Relaxed point defects in SiC (P63mc)

Each is one defect in a periodic cell, named by the atoms that it adds and removes. Nearby atoms may have rearranged, and its site needn't be the most stable one. Unless it was free, the lattice is the bulk crystal's, which may come from another functional.

P in place of one Si atom (C114PSi113, charge +1), relaxed in r2SCAN:
228
Lattice="10.7747 7.9982 0 -1.5392 13.3303 0 3.0785 0 15.1058" pbc="T T T"
Si 1.539 2.67 -0.001
Si 0.002 5.332 0
Si 6.161 5.333 -0.001
Si 7.697 8.009 0.014
Si 3.08 10.668 0
Si 6.166 10.661 0.014
Si 9.228 10.661 0.014
Si -1.537 13.33 -0.001
Si 4.616 13.329 -0.001
Si 7.698 13.334 -0.002
Si 7.695 18.663 0
C -0.004 1.78 0.622
C 1.541 4.445 0.628
C 4.621 4.446 0.625
C 0 7.109 0.625
C 3.08 7.111 0.626
C 6.161 7.114 0.621
C 9.233 7.114 0.622
C 1.542 9.778 0.625
C 4.623 9.778 0.621
C 7.697 9.777 0.638
C 0 12.445 0.627
C 3.078 12.444 0.628
C 6.159 12.439 0.621
C 9.236 12.438 0.622
C 1.538 15.111 0.626
C 4.618 15.106 0.626
C 7.697 15.107 0.627
C 6.158 17.774 0.628
C 9.235 17.777 0.625
Si 1.541 4.445 2.518
Si 4.619 4.444 2.515
Si 0.001 7.11 2.515
Si 3.079 7.11 2.516
Si 6.159 7.111 2.518
Si 9.235 7.111 2.519
Si 1.539 9.778 2.515
Si 4.62 9.777 2.518
Si 7.698 9.777 2.532
Si 10.774 9.777 2.519
Si -0.001 12.443 2.517
Si 3.077 12.443 2.517
Si 6.158 12.441 2.518
Si 9.237 12.441 2.519
Si 1.539 15.109 2.516
Si 4.617 15.108 2.516
Si 7.697 15.108 2.516
Si 6.158 17.773 2.518
Si 9.236 17.774 2.515
C 1.538 0.891 3.142
C 3.08 3.556 3.142
C 1.54 6.222 3.142
C 4.62 6.222 3.139
C 7.697 6.221 3.142
C 0.001 8.888 3.139
C 3.08 8.889 3.138
C 6.159 8.887 3.145
C 9.237 8.888 3.147
C 1.538 11.555 3.142
C 4.618 11.554 3.14
C 7.698 11.554 3.145
C 10.776 11.553 3.144
C 3.078 14.22 3.142
C 6.158 14.218 3.139
C 9.238 14.218 3.141
C 4.618 16.885 3.141
C 7.698 16.885 3.141
C 9.235 19.553 3.141
Si 1.539 0.89 5.032
Si 3.08 3.555 5.031
Si 1.54 6.221 5.031
Si 4.618 6.221 5.029
Si 7.696 6.22 5.033
Si 0 8.888 5.028
Si 3.079 8.887 5.028
Si 6.156 8.887 5.035
Si 9.237 8.887 5.037
Si 1.538 11.553 5.031
Si 4.618 11.553 5.03
Si 7.696 11.555 5.036
Si 10.775 11.553 5.033
Si 3.079 14.219 5.031
Si 6.157 14.219 5.029
Si 9.236 14.219 5.031
Si 4.618 16.884 5.029
Si 7.696 16.884 5.029
Si 9.234 19.551 5.031
C 1.539 2.666 5.66
C 4.618 2.666 5.656
C 3.079 5.332 5.654
C 6.157 5.331 5.654
C 1.54 7.999 5.653
C 4.617 7.997 5.655
C 7.699 7.999 5.661
C 10.776 7.998 5.661
C -0.001 10.665 5.655
C 3.079 10.664 5.654
C 6.158 10.665 5.656
C 9.237 10.664 5.662
C 1.537 13.332 5.659
C 4.618 13.33 5.654
C 7.696 13.331 5.657
C 10.775 13.328 5.659
C 6.157 15.996 5.654
C 9.236 15.997 5.654
C 7.696 18.662 5.656
Si 4.62 2.667 7.548
Si 3.08 5.333 7.546
Si 6.156 5.332 7.546
Si 1.541 8.001 7.545
Si 4.618 7.998 7.547
Si 3.082 10.665 7.546
Si 6.16 10.665 7.548
Si 4.622 13.33 7.546
Si 7.698 13.333 7.549
Si 6.159 15.997 7.547
Si 9.238 16 7.546
Si 7.698 18.663 7.548
Si 10.777 18.665 7.547
Si 1.542 2.668 7.552
Si 7.697 7.998 7.554
Si 10.777 7.998 7.553
Si 9.237 10.666 7.553
Si 1.543 13.331 7.552
Si 10.776 13.334 7.552
C 3.08 3.556 8.182
C 6.159 3.556 8.18
C 1.541 6.223 8.18
C 4.617 6.221 8.18
C 7.697 6.22 8.182
C 3.08 8.888 8.181
C 6.158 8.888 8.182
C 9.243 8.892 8.195
C 12.31 8.892 8.195
C 10.777 11.548 8.195
C 1.542 11.554 8.181
C 4.621 11.553 8.18
C 7.699 11.554 8.182
C 3.082 14.22 8.181
C 6.159 14.22 8.18
C 9.237 14.222 8.181
C 7.698 16.886 8.18
C 10.777 16.888 8.179
C 9.237 19.553 8.182
Si 3.083 3.557 10.064
Si 6.158 3.555 10.066
Si 1.54 6.228 10.063
Si 4.617 6.22 10.065
Si 7.693 6.219 10.065
Si 3.08 8.888 10.067
Si 6.154 8.884 10.065
Si 9.223 8.88 10.074
Si 12.331 8.88 10.074
Si 1.547 11.552 10.064
Si 4.622 11.552 10.065
Si 7.696 11.557 10.064
Si 10.777 11.572 10.074
Si 3.087 14.217 10.064
Si 6.16 14.221 10.066
Si 9.237 14.228 10.064
Si 7.697 16.888 10.065
Si 10.777 16.89 10.064
Si 9.237 19.55 10.064
C 3.081 1.777 10.696
C 4.617 4.443 10.694
C 7.697 4.445 10.694
C 3.078 7.11 10.695
C 6.156 7.109 10.695
C 9.236 7.111 10.696
C 1.541 9.779 10.695
C 4.621 9.776 10.695
C 7.698 9.777 10.697
C 3.083 12.442 10.694
C 6.161 12.442 10.694
C 9.238 12.445 10.696
C 12.315 12.444 10.696
C 4.619 15.108 10.694
C 7.699 15.11 10.694
C 10.776 15.112 10.694
C 9.237 17.778 10.694
C 10.777 20.441 10.696
C 10.776 9.777 10.764
Si 3.086 1.764 12.575
Si 4.618 4.443 12.579
Si 7.699 4.449 12.581
Si 3.074 7.112 12.581
Si 6.153 7.105 12.58
Si 9.223 7.115 12.575
Si 1.545 9.784 12.581
Si 4.624 9.772 12.581
Si 7.694 9.764 12.575
P 10.777 9.778 12.584
Si 3.089 12.441 12.58
Si 6.162 12.443 12.579
Si 9.248 12.456 12.575
Si 12.307 12.455 12.575
Si 4.618 15.109 12.581
Si 7.701 15.109 12.581
Si 10.775 15.119 12.58
Si 9.237 17.779 12.579
Si 10.792 20.444 12.575
C 4.605 2.668 13.21
C 3.073 5.322 13.21
C 6.156 5.331 13.208
C 9.245 5.348 13.209
C 4.618 7.994 13.209
C 7.695 7.999 13.208
C 10.777 8.065 13.189
C 9.293 10.635 13.189
C 12.261 10.634 13.189
C 3.088 10.668 13.209
C 6.174 10.667 13.21
C 1.544 13.33 13.208
C 4.624 13.332 13.208
C 7.706 13.32 13.209
C 10.778 13.336 13.208
C 6.159 15.999 13.208
C 9.236 16.003 13.208
C 12.312 16.004 13.209
C 10.77 18.678 13.21
Si 6.158 5.333 15.103
Si 4.618 7.999 15.104
Si 7.694 7.998 15.104
Si 3.08 10.667 15.104
Si 4.618 13.333 15.103
Si 6.157 15.998 15.104
Si 9.235 15.997 15.104
Si 12.314 15.998 15.104

P in place of one Si atom (C114PSi113, atomic moments summing to 0.2 μB), relaxed in r2SCAN:
228
Lattice="10.7747 7.9982 0 -1.5392 13.3303 0 3.0785 0 15.1058" pbc="T T T"
Si 7.699 8.004 0.01
Si 6.167 10.656 0.009
Si 9.229 10.657 0.009
C -0.004 1.774 0.62
C 1.539 4.44 0.626
C 4.62 4.441 0.625
C 0 7.105 0.624
C 3.08 7.106 0.625
C 6.161 7.109 0.62
C 9.234 7.109 0.62
C 1.543 9.772 0.625
C 4.623 9.772 0.62
C 7.697 9.771 0.634
C 0.001 12.438 0.625
C 3.08 12.437 0.625
C 6.159 12.433 0.619
C 9.234 12.434 0.619
C 1.538 15.105 0.625
C 4.618 15.102 0.624
C 7.697 15.104 0.625
C 6.158 17.771 0.625
C 9.236 17.772 0.624
Si 1.539 4.439 2.515
Si 4.619 4.439 2.515
Si 0 7.105 2.514
Si 3.079 7.105 2.514
Si 6.158 7.106 2.516
Si 9.235 7.105 2.516
Si 1.541 9.771 2.515
Si 4.619 9.771 2.516
Si 7.696 9.77 2.527
Si 10.774 9.771 2.516
Si 0.001 12.437 2.514
Si 3.079 12.438 2.515
Si 6.157 12.436 2.515
Si 9.235 12.436 2.516
Si 1.539 15.104 2.515
Si 4.617 15.103 2.514
Si 7.696 15.103 2.514
Si 6.157 17.768 2.515
Si 9.236 17.769 2.514
C 1.538 0.885 3.14
C 3.078 3.551 3.141
C 1.539 6.216 3.141
C 4.619 6.217 3.14
C 7.697 6.217 3.141
C 0.001 8.882 3.14
C 3.08 8.882 3.14
C 6.157 8.882 3.143
C 9.236 8.882 3.143
C 1.54 11.548 3.141
C 4.618 11.547 3.14
C 7.696 11.548 3.142
C 10.774 11.548 3.141
C 3.078 14.214 3.141
C 6.157 14.213 3.139
C 9.236 14.213 3.139
C 4.618 16.88 3.14
C 7.696 16.88 3.14
C 9.235 19.547 3.139
Si 1.536 0.885 5.029
Si 3.077 3.55 5.028
Si 1.538 6.214 5.029
Si 4.618 6.216 5.029
Si 7.696 6.216 5.03
Si -0.001 8.88 5.028
Si 3.077 8.882 5.029
Si 6.156 8.882 5.031
Si 9.235 8.882 5.031
Si 1.537 11.548 5.029
Si 4.615 11.548 5.029
Si 7.694 11.547 5.031
Si 10.773 11.546 5.03
Si 3.075 14.215 5.029
Si 6.154 14.213 5.028
Si 9.234 14.211 5.029
Si 4.616 16.88 5.028
Si 7.695 16.878 5.028
Si 9.234 19.545 5.029
C 1.537 2.66 5.658
C 4.616 2.661 5.654
C 3.078 5.327 5.654
C 6.156 5.327 5.654
C 1.538 7.991 5.654
C 4.617 7.993 5.654
C 7.697 7.993 5.658
C 10.772 7.992 5.658
C -0.002 10.657 5.653
C 3.076 10.658 5.654
C 6.154 10.659 5.655
C 9.233 10.658 5.658
C 1.534 13.326 5.657
C 4.614 13.325 5.654
C 7.693 13.324 5.654
C 10.773 13.321 5.657
C 6.155 15.99 5.653
C 9.234 15.988 5.653
C 7.695 18.656 5.653
Si 4.62 2.662 7.546
Si 3.081 5.329 7.547
Si 6.159 5.327 7.547
Si 1.54 7.993 7.547
Si 4.618 7.994 7.547
Si 3.078 10.659 7.547
Si 6.155 10.66 7.547
Si 4.617 13.326 7.547
Si 7.694 13.327 7.547
Si 6.157 15.991 7.546
Si 9.236 15.99 7.546
Si 7.697 18.655 7.546
Si 10.776 18.655 7.546
Si 1.541 2.662 7.55
Si 7.697 7.994 7.552
Si 10.775 7.991 7.551
Si 9.234 10.66 7.551
Si 1.538 13.326 7.551
Si 10.775 13.325 7.551
C 3.08 3.551 8.179
C 6.159 3.551 8.179
C 1.541 6.215 8.179
C 4.621 6.217 8.179
C 7.7 6.217 8.179
C 3.08 8.882 8.179
C 6.159 8.884 8.179
C 9.243 8.887 8.191
C 12.307 8.887 8.191
C 1.539 11.549 8.179
C 4.617 11.55 8.179
C 7.696 11.549 8.179
C 10.776 11.541 8.192
C 3.077 14.216 8.179
C 6.156 14.215 8.179
C 9.236 14.212 8.179
C 7.698 16.879 8.178
C 10.776 16.879 8.178
C 9.237 19.546 8.179
Si 3.086 3.555 10.063
Si 6.162 3.552 10.065
Si 1.544 6.223 10.064
Si 4.621 6.218 10.065
Si 7.697 6.214 10.064
Si 3.082 8.883 10.065
Si 6.155 8.881 10.063
Si 9.224 8.874 10.072
Si 12.333 8.875 10.073
Si 1.547 11.546 10.064
Si 4.621 11.549 10.065
Si 7.694 11.552 10.063
Si 10.778 11.568 10.073
Si 3.087 14.214 10.063
Si 6.159 14.217 10.065
Si 9.238 14.221 10.064
Si 7.699 16.88 10.064
Si 10.779 16.881 10.064
Si 9.24 19.542 10.063
C 3.083 1.776 10.692
C 4.622 4.441 10.693
C 7.702 4.441 10.694
C 3.082 7.106 10.693
C 6.162 7.106 10.692
C 9.241 7.105 10.692
C 1.543 9.773 10.693
C 4.622 9.773 10.693
C 7.7 9.773 10.692
C 3.083 12.439 10.693
C 6.16 12.439 10.693
C 9.237 12.439 10.692
C 12.319 12.439 10.692
C 4.62 15.106 10.694
C 7.699 15.103 10.694
C 10.778 15.104 10.692
C 9.239 17.77 10.693
C 10.778 20.436 10.692
C 10.779 9.773 10.757
Si 3.088 1.761 12.57
Si 4.62 4.441 12.578
Si 7.701 4.443 12.58
Si 3.079 7.106 12.579
Si 6.157 7.103 12.578
Si 9.227 7.11 12.57
Si 1.545 9.778 12.579
Si 4.626 9.771 12.579
Si 7.696 9.759 12.57
P 10.78 9.774 12.577
Si 3.089 12.436 12.578
Si 6.163 12.438 12.578
Si 9.249 12.451 12.57
Si 12.308 12.452 12.57
Si 4.62 15.105 12.58
Si 7.701 15.104 12.58
Si 10.779 15.113 12.578
Si 9.24 17.774 12.578
Si 10.795 20.44 12.57
C 4.608 2.664 13.207
C 3.075 5.318 13.207
C 6.16 5.328 13.206
C 9.247 5.343 13.206
C 4.621 7.993 13.205
C 7.701 7.995 13.205
C 10.781 8.062 13.185
C 9.296 10.631 13.185
C 12.264 10.631 13.185
C 3.088 10.663 13.206
C 6.177 10.661 13.206
C 1.546 13.328 13.206
C 4.625 13.328 13.206
C 7.707 13.317 13.206
C 10.778 13.332 13.205
C 6.161 15.995 13.207
C 9.239 15.997 13.206
C 12.317 15.998 13.206
C 10.773 18.674 13.206
Si 4.618 2.665 15.102
Si 3.08 5.328 15.102
Si 6.159 5.329 15.101
Si 9.239 5.33 15.102
Si 4.619 7.994 15.1
Si 7.696 7.993 15.101
Si 3.082 10.661 15.1
Si 6.161 10.662 15.101
Si 1.544 13.326 15.102
Si 4.621 13.328 15.101
Si 7.697 13.325 15.101
Si 10.776 13.33 15.101
Si 6.159 15.993 15.102
Si 9.236 15.994 15.101
Si 12.315 15.995 15.1
Si 10.776 18.66 15.101

P in place of one Si atom (C54PSi53, atomic moments summing to 0.2 μB), loosely relaxed in HSE06:
108
Lattice="9.2355 0 0 4.6177 7.9982 0 0 0 15.1058" pbc="T T T"
Si 7.699 2.652 0.003
Si 10.762 2.651 0
Si 13.849 7.996 0.007
C 3.072 1.77 0.619
C 6.157 1.77 0.619
C 9.232 1.77 0.634
C 4.615 4.435 0.63
C 7.693 4.433 0.622
C 10.773 4.433 0.619
C 6.153 7.102 0.624
C 9.233 7.101 0.627
C 12.314 7.103 0.623
Si 3.079 1.778 2.516
Si 6.159 1.779 2.517
Si 9.237 1.778 2.527
Si 4.619 4.443 2.521
Si 7.697 4.443 2.52
Si 10.776 4.443 2.517
Si 6.157 7.11 2.521
Si 9.236 7.109 2.518
Si 12.317 7.11 2.52
C 1.543 0.893 3.145
C 4.622 0.893 3.139
C 7.7 0.893 3.144
C 3.081 3.557 3.141
C 6.161 3.557 3.143
C 9.239 3.559 3.145
C 4.622 6.225 3.144
C 7.7 6.224 3.142
C 10.779 6.224 3.14
Si 1.546 0.898 5.041
Si 4.624 0.899 5.038
Si 7.703 0.897 5.039
Si 3.084 3.563 5.037
Si 6.164 3.564 5.038
Si 9.242 3.565 5.04
Si 4.624 6.23 5.04
Si 7.702 6.229 5.04
Si 10.783 6.229 5.039
C 0.01 0.014 5.658
C 3.088 0.014 5.66
C 6.168 0.014 5.659
C 1.548 2.679 5.659
C 4.627 2.679 5.654
C 7.707 2.678 5.657
C 3.088 5.344 5.656
C 6.166 5.344 5.655
C 9.246 5.345 5.659
Si 0.006 0.007 7.557
Si 3.082 0.007 7.562
Si 6.165 0.009 7.56
Si 1.544 2.674 7.56
Si 4.624 2.675 7.553
Si 7.701 2.675 7.557
Si 3.086 5.34 7.554
Si 6.162 5.34 7.553
Si 9.24 5.34 7.561
C 1.535 0.897 8.188
C 4.622 0.895 8.177
C 7.707 0.898 8.191
C 3.083 3.56 8.177
C 6.16 3.56 8.178
C 9.238 3.553 8.187
C 4.622 6.225 8.179
C 7.698 6.225 8.176
C 10.781 6.225 8.178
Si 1.557 0.876 10.071
Si 4.615 0.878 10.063
Si 7.682 0.874 10.077
Si 3.078 3.547 10.064
Si 6.154 3.549 10.064
Si 9.239 3.567 10.069
Si 4.618 6.211 10.064
Si 7.703 6.218 10.059
Si 10.77 6.214 10.064
C 3.078 1.768 10.69
C 6.153 1.767 10.686
C 4.615 4.432 10.689
C 7.693 4.434 10.69
C 10.775 4.433 10.691
C 6.155 7.096 10.69
C 9.234 7.098 10.691
C 12.313 7.095 10.689
C 9.234 1.766 10.758
Si 6.144 1.748 12.559
Si 3.083 1.75 12.56
P 9.223 1.755 12.571
Si 4.611 4.426 12.566
Si 7.696 4.44 12.562
Si 10.764 4.439 12.562
Si 6.167 7.093 12.562
Si 9.232 7.096 12.568
Si 12.292 7.096 12.561
C 9.228 0.04 13.188
C 7.738 2.615 13.184
C 10.713 2.612 13.181
C 4.61 2.65 13.208
C 3.072 5.313 13.209
C 6.146 5.312 13.21
C 9.226 5.314 13.205
C 7.689 7.978 13.205
C 10.765 7.98 13.207
Si 4.613 2.658 15.099
Si 3.077 5.321 15.099
Si 6.149 5.32 15.101
Si 9.23 5.323 15.096
Si 7.693 7.985 15.096
Si 10.768 7.985 15.096

One C vacancy (C53Si54), loosely relaxed in r2SCAN:
107
Lattice="9.2355 0 0 4.6177 7.9982 0 0 0 15.1058" pbc="T T T"
Si 3.056 0.013 0.002
Si 6.166 0.02 0.001
Si 9.236 0.023 0.233
C 2.986 1.794 0.621
C 6.234 1.798 0.622
C 4.614 4.448 0.628
C 7.695 4.497 0.609
C 10.762 4.492 0.615
C 9.233 7.154 0.627
C 6.18 7.082 0.658
C 12.282 7.094 0.658
Si 9.251 1.531 2.464
Si 3.067 1.758 2.518
Si 6.175 1.76 2.516
Si 4.619 4.422 2.516
Si 7.71 4.399 2.491
Si 10.764 4.398 2.495
Si 6.187 7.054 2.537
Si 9.237 7.092 2.516
Si 12.287 7.056 2.539
C 9.24 3.432 3.042
C 4.624 0.879 3.127
C 3.078 3.536 3.136
C 6.166 3.537 3.136
C 4.622 6.195 3.148
C 7.724 6.169 3.15
C 1.588 0.82 3.181
C 7.668 0.824 3.172
C 10.755 6.17 3.15
Si 1.557 0.86 5.048
Si 4.625 0.876 5.025
Si 7.696 0.861 5.043
Si 3.084 3.541 5.026
Si 6.165 3.541 5.026
Si 9.241 3.494 4.986
Si 4.624 6.204 5.036
Si 7.712 6.193 5.034
Si 10.774 6.194 5.034
C 1.551 2.646 5.647
C 7.702 2.645 5.648
C 4.627 2.657 5.649
C 9.245 5.288 5.64
C 3.086 5.32 5.658
C 6.168 5.32 5.657
C 4.628 7.983 5.662
C 7.719 7.976 5.662
C 10.775 7.977 5.66
Si 1.543 2.663 7.545
Si 4.623 2.666 7.544
Si 7.703 2.663 7.545
Si 9.242 5.319 7.546
Si 7.707 7.994 7.55
Si 10.777 7.995 7.549
Si 3.084 5.332 7.552
Si 6.162 5.332 7.551
Si 4.624 7.994 7.553
C 1.545 0.885 8.178
C 4.621 0.89 8.176
C 7.698 0.885 8.178
C 9.239 3.548 8.18
C 3.081 3.553 8.175
C 6.161 3.553 8.175
C 4.621 6.22 8.188
C 7.7 6.22 8.181
C 10.778 6.22 8.182
Si 1.538 0.9 10.067
Si 4.616 0.901 10.06
Si 7.695 0.9 10.068
Si 3.078 3.564 10.063
Si 6.155 3.565 10.063
Si 9.234 3.566 10.066
Si 4.617 6.234 10.079
Si 7.692 6.24 10.071
Si 10.777 6.24 10.074
C 3.076 1.786 10.688
C 6.149 1.787 10.686
C 9.232 1.784 10.691
C 4.614 4.453 10.692
C 7.691 4.463 10.679
C 10.773 4.461 10.681
C 6.144 7.129 10.717
C 9.231 7.127 10.694
C 12.32 7.13 10.718
Si 3.074 1.796 12.575
Si 6.144 1.799 12.572
Si 9.225 1.809 12.58
Si 4.611 4.464 12.579
Si 7.682 4.486 12.559
Si 10.771 4.486 12.562
Si 9.229 7.136 12.582
Si 6.139 7.151 12.624
Si 12.319 7.153 12.626
C 7.672 2.71 13.144
C 3.071 0.022 13.216
C 6.146 0.024 13.215
C 4.605 2.682 13.203
C 10.771 2.708 13.153
C 6.14 5.358 13.207
C 9.225 5.359 13.198
C 12.311 5.358 13.207
C 9.228 0.075 13.323
Si 7.791 2.774 15.005
Si 10.662 2.769 15.016
Si 4.61 2.687 15.089
Si 6.147 5.341 15.096
Si 12.316 5.341 15.094
Si 9.225 5.385 15.091

One C vacancy (C113Si114, charge +1, atomic moments summing to 0.5 μB), relaxed in r2SCAN:
227
Lattice="10.7747 7.9982 0 -1.5392 13.3303 0 3.0785 0 15.1058" pbc="T T T"
Si 7.695 18.655 -0.001
Si 9.238 21.282 0.074
C 4.61 4.449 0.628
C 1.527 4.469 0.625
C -0.001 7.126 0.626
C 3.079 7.118 0.627
C 6.161 7.119 0.63
C 1.547 9.781 0.631
C 4.636 9.78 0.629
C 7.76 9.783 0.628
C 0.015 12.435 0.649
C 6.16 12.448 0.628
C 3.076 12.452 0.63
C 9.241 12.468 0.624
C 1.474 15.117 0.628
C 4.597 15.112 0.628
C 7.69 15.117 0.628
C 6.152 17.777 0.633
C 9.235 17.778 0.633
C 9.222 7.106 0.651
Si 1.539 4.436 2.51
Si 4.616 4.444 2.518
Si -0.001 7.109 2.514
Si 3.077 7.106 2.516
Si 6.157 7.108 2.518
Si 9.225 7.086 2.537
Si 1.544 9.769 2.519
Si 4.621 9.775 2.518
Si 7.702 9.777 2.521
Si 0.012 12.417 2.536
Si 3.08 12.441 2.519
Si 6.157 12.443 2.518
Si 9.232 12.434 2.509
Si 1.534 15.109 2.521
Si 4.614 15.107 2.517
Si 7.696 15.106 2.517
Si 6.154 17.767 2.522
Si 9.236 17.767 2.522
Si 10.777 9.677 2.572
C 3.074 3.553 3.14
C 1.535 6.211 3.138
C 4.616 6.22 3.142
C 0.003 8.883 3.144
C 3.083 8.882 3.142
C 6.163 8.887 3.139
C 10.774 11.505 3.09
C 4.62 11.552 3.143
C 7.699 11.55 3.141
C 3.073 14.219 3.139
C 6.156 14.219 3.141
C 9.238 14.208 3.138
C 4.613 16.882 3.144
C 7.697 16.881 3.145
C 1.56 0.862 3.159
C 7.688 6.21 3.153
C 9.218 8.861 3.158
C 1.549 11.542 3.151
C 9.237 19.544 3.151
Si 3.082 3.554 5.031
Si 1.54 6.217 5.027
Si 4.619 6.219 5.032
Si 7.694 6.215 5.041
Si 0.002 8.886 5.034
Si 3.081 8.885 5.032
Si 6.157 8.887 5.033
Si 1.545 11.548 5.039
Si 10.774 11.533 5.019
Si 4.618 11.553 5.033
Si 7.693 11.554 5.033
Si 3.08 14.218 5.032
Si 6.156 14.22 5.032
Si 9.235 14.217 5.028
Si 4.618 16.884 5.033
Si 7.698 16.883 5.035
Si 9.238 19.546 5.042
Si 1.544 0.88 5.053
Si 9.232 8.879 5.053
C 10.775 13.316 5.638
C 1.54 2.662 5.651
C 4.618 2.664 5.656
C 3.078 5.33 5.653
C 6.156 5.329 5.66
C 1.54 7.995 5.654
C 4.619 7.997 5.655
C 7.693 7.994 5.662
C 10.776 7.995 5.664
C 0.004 10.663 5.661
C 3.082 10.661 5.66
C 6.157 10.663 5.657
C 9.235 10.661 5.651
C 1.545 13.326 5.663
C 4.618 13.33 5.657
C 7.697 13.33 5.655
C 6.158 15.996 5.657
C 9.238 15.993 5.656
C 7.698 18.661 5.662
Si 1.538 2.667 7.549
Si 4.62 2.666 7.55
Si 3.078 5.333 7.547
Si 1.539 7.998 7.548
Si 4.618 7.999 7.55
Si 9.233 10.666 7.549
Si 7.697 13.332 7.549
Si 10.773 13.328 7.541
Si 9.237 15.997 7.55
Si 6.158 5.333 7.552
Si 7.694 7.999 7.556
Si 10.775 7.998 7.558
Si 3.08 10.664 7.554
Si 6.155 10.666 7.553
Si 1.542 13.329 7.556
Si 4.62 13.331 7.551
Si 6.16 15.998 7.551
Si 7.699 18.665 7.556
Si 10.777 18.663 7.556
C 3.078 3.554 8.177
C 6.158 3.556 8.181
C 1.537 6.22 8.174
C 4.616 6.222 8.179
C 7.697 6.222 8.185
C 3.078 8.887 8.181
C 6.155 8.889 8.183
C 9.234 8.89 8.182
C 12.315 8.889 8.183
C 1.541 11.555 8.188
C 4.616 11.556 8.187
C 7.695 11.555 8.18
C 10.774 11.553 8.177
C 3.08 14.22 8.183
C 6.158 14.221 8.181
C 9.237 14.22 8.177
C 7.699 16.888 8.184
C 10.776 16.886 8.182
C 9.24 19.555 8.19
Si 3.078 3.559 10.062
Si 6.16 3.561 10.066
Si 1.536 6.227 10.06
Si 4.617 6.228 10.064
Si 7.697 6.226 10.07
Si 3.077 8.891 10.068
Si 6.155 8.893 10.07
Si 9.233 8.892 10.069
Si 12.313 8.89 10.069
Si 1.54 11.557 10.075
Si 4.615 11.559 10.075
Si 7.695 11.559 10.068
Si 10.771 11.559 10.064
Si 3.08 14.222 10.069
Si 6.16 14.223 10.067
Si 9.235 14.224 10.066
Si 7.699 16.891 10.07
Si 10.775 16.889 10.068
Si 9.239 19.558 10.077
C 3.079 1.779 10.695
C 4.616 4.449 10.687
C 7.697 4.449 10.697
C 3.076 7.114 10.691
C 6.156 7.115 10.694
C 9.237 7.116 10.698
C 1.539 9.781 10.7
C 4.614 9.781 10.697
C 7.695 9.783 10.696
C 10.774 9.781 10.692
C 6.155 12.448 10.697
C 9.234 12.447 10.695
C 12.313 12.448 10.687
C 3.072 12.451 10.712
C 4.618 15.112 10.693
C 7.696 15.114 10.696
C 10.774 15.113 10.694
C 9.238 17.781 10.699
C 10.782 20.449 10.712
Si 3.077 1.791 12.574
Si 4.616 4.469 12.567
Si 7.695 4.451 12.581
Si 3.077 7.125 12.577
Si 6.156 7.122 12.58
Si 9.233 7.116 12.584
Si 1.538 9.783 12.585
Si 4.618 9.785 12.583
Si 7.695 9.782 12.583
Si 10.765 9.779 12.574
Si 6.159 12.448 12.583
Si 9.234 12.449 12.58
Si 3.079 12.456 12.602
Si 12.311 12.466 12.566
Si 4.624 15.112 12.575
Si 7.695 15.114 12.583
Si 10.77 15.119 12.58
Si 9.234 17.783 12.585
Si 10.774 20.454 12.603
C 4.616 2.684 13.182
C 3.075 5.345 13.201
C 6.155 5.343 13.205
C 9.234 5.34 13.211
C 4.616 8.008 13.207
C 7.696 8.006 13.209
C 10.773 8.008 13.214
C 3.076 10.675 13.215
C 6.158 10.672 13.21
C 9.238 10.671 13.21
C 12.31 10.682 13.18
C 4.619 13.34 13.214
C 7.696 13.337 13.209
C 10.772 13.341 13.205
C 6.152 16.003 13.21
C 9.231 16.006 13.21
C 12.31 16.005 13.208
C 10.775 18.674 13.216
C 1.539 13.368 13.269
Si 4.6 2.741 15.042
Si 12.329 10.741 15.039
Si 6.163 5.348 15.094
Si 9.234 5.338 15.103
Si 3.075 5.365 15.091
Si 4.62 8.008 15.099
Si 7.7 8.005 15.101
Si 10.779 8.004 15.102
Si 3.08 10.656 15.104
Si 6.165 10.673 15.102
Si 9.256 10.676 15.098
Si 4.614 13.336 15.102
Si 7.693 13.335 15.101
Si 10.764 13.347 15.094
Si 6.137 16.008 15.099
Si 9.225 16.003 15.101
Si 12.309 16.005 15.1
